Relaxed surfaces of TaNbO4 (Cmmm)

Miller indices refer to the conventional cell with roughly a = 6.9 Å, b = 6.9 Å, c = 3.0 Å. A slab's termination, or an adsorbate's site, needn't be the most stable one. Unless it was free, the lattice is the bulk crystal's, which may come from another functional.

A (010) slab with OH added as an adsorbate (1 H, 9 Nb, 37 O and 9 Ta atoms), relaxed in r2SCAN with the first 33 atoms held:
56
Lattice="2.8823 7.0018 0 -8.647 0 0 0 0 24.8303" pbc="T T F"
O -7.206 0 6.325
O -4.324 0 6.325
O -1.441 0 6.325
Ta -5.765 0 7.544
Ta -2.882 0 7.544
Ta 0 0 7.544
O -5.765 2.031 7.47
O -2.882 2.031 7.47
O 0 2.031 7.47
O -5.765 4.97 7.47
O -2.882 4.97 7.47
O 0 4.97 7.47
Nb -4.324 3.501 7.785
Nb -1.441 3.501 7.785
Nb 1.441 3.501 7.785
O -7.206 0 9.025
O -4.324 0 9.025
O -1.441 0 9.025
O -4.324 3.501 9.678
O -1.441 3.501 9.678
O 1.441 3.501 9.678
Nb -7.206 0 11.165
Nb -4.324 0 11.165
Nb -1.441 0 11.165
O -5.765 1.524 11.165
O -2.882 1.524 11.165
O 0 1.524 11.165
Ta -5.765 3.501 11.165
Ta -2.882 3.501 11.165
Ta 0 3.501 11.165
O -5.765 5.478 11.165
O -2.882 5.478 11.165
O 0 5.478 11.165
O -4.301 3.532 12.617
O -1.486 3.515 12.633
O 1.427 3.476 12.667
O -7.216 0.044 13.236
O -1.405 6.959 13.24
O 1.456 6.982 13.241
O -5.714 2.022 14.572
Nb -4.229 3.508 14.554
Nb -1.643 3.471 14.561
Ta -5.744 0.038 14.686
Ta 0.012 0.203 14.681
O -2.861 1.882 14.659
O -0.03 2.145 14.693
Nb -6.975 3.593 14.703
O -0.001 4.85 14.727
O -5.7 5.08 14.679
O -2.858 5.081 14.677
Ta 0.019 6.851 14.714
O -7.195 0.137 15.91
O -1.428 6.987 15.921
O 1.473 6.976 15.912
O -7.061 3.327 16.605
H -7.237 2.501 17.066

A (010) slab (9 Nb, 36 O and 9 Ta atoms), relaxed in r2SCAN with the first 33 atoms held:
54
Lattice="2.8823 7.0018 0 -8.647 0 0 0 0 24.8303" pbc="T T F"
O -7.206 0 6.325
O -4.324 0 6.325
O -1.441 0 6.325
Ta -5.765 0 7.544
Ta -2.882 0 7.544
Ta 0 0 7.544
O -5.765 2.031 7.47
O -2.882 2.031 7.47
O 0 2.031 7.47
O -5.765 4.97 7.47
O -2.882 4.97 7.47
O 0 4.97 7.47
Nb -4.324 3.501 7.785
Nb -1.441 3.501 7.785
Nb 1.441 3.501 7.785
O -7.206 0 9.025
O -4.324 0 9.025
O -1.441 0 9.025
O -4.324 3.501 9.678
O -1.441 3.501 9.678
O 1.441 3.501 9.678
Nb -7.206 0 11.165
Nb -4.324 0 11.165
Nb -1.441 0 11.165
O -5.765 1.524 11.165
O -2.882 1.524 11.165
O 0 1.524 11.165
Ta -5.765 3.501 11.165
Ta -2.882 3.501 11.165
Ta 0 3.501 11.165
O -5.765 5.478 11.165
O -2.882 5.478 11.165
O 0 5.478 11.165
O -4.323 3.502 12.629
O -7.175 3.507 12.665
O -1.472 3.495 12.665
O -1.442 0.001 13.265
O -7.222 0.057 13.259
O -1.426 6.947 13.259
Nb -1.639 3.449 14.576
Nb -4.324 3.502 14.565
Nb -7.008 3.556 14.576
Ta -5.765 0.001 14.721
Ta -0.001 0.153 14.728
O -2.897 1.901 14.708
O -5.766 1.981 14.711
O -2.881 5.023 14.711
O -5.75 5.102 14.708
Ta 0 6.852 14.729
O 0.006 2.171 14.813
O -0.006 4.833 14.812
O -1.441 0.001 15.946
O -7.209 0.056 15.946
O -1.439 6.949 15.947

A (010) slab (9 Nb, 36 O and 9 Ta atoms), relaxed in HSE06+D4 with the first 33 atoms held:
54
Lattice="2.8823 7.0018 0 -8.647 0 0 0 0 24.8303" pbc="T T F"
O -7.206 0 6.325
O -4.324 0 6.325
O -1.441 0 6.325
Ta -5.765 0 7.544
Ta -2.882 0 7.544
Ta 0 0 7.544
O -5.765 2.031 7.47
O -2.882 2.031 7.47
O 0 2.031 7.47
O -5.765 4.97 7.47
O -2.882 4.97 7.47
O 0 4.97 7.47
Nb -4.324 3.501 7.785
Nb -1.441 3.501 7.785
Nb 1.441 3.501 7.785
O -7.206 0 9.025
O -4.324 0 9.025
O -1.441 0 9.025
O -4.324 3.501 9.678
O -1.441 3.501 9.678
O 1.441 3.501 9.678
Nb -7.206 0 11.165
Nb -4.324 0 11.165
Nb -1.441 0 11.165
O -5.765 1.524 11.165
O -2.882 1.524 11.165
O 0 1.524 11.165
Ta -5.765 3.501 11.165
Ta -2.882 3.501 11.165
Ta 0 3.501 11.165
O -5.765 5.478 11.165
O -2.882 5.478 11.165
O 0 5.478 11.165
O -4.323 3.501 12.635
O -7.155 3.514 12.676
O -1.492 3.486 12.676
O -7.229 0.052 13.247
O -1.419 6.949 13.247
O -1.441 0 13.26
Nb -4.323 3.499 14.549
Nb -1.673 3.444 14.567
Nb -6.974 3.557 14.567
Ta -5.765 0 14.687
Ta -0.003 0.188 14.708
O -2.885 1.901 14.705
O -5.772 1.971 14.689
O -2.874 5.029 14.689
O -5.762 5.1 14.706
Ta 0.003 6.814 14.708
O 0.009 2.169 14.787
O -0.009 4.833 14.786
O -7.209 0.049 15.907
O -1.441 0 15.914
O -1.439 6.952 15.907
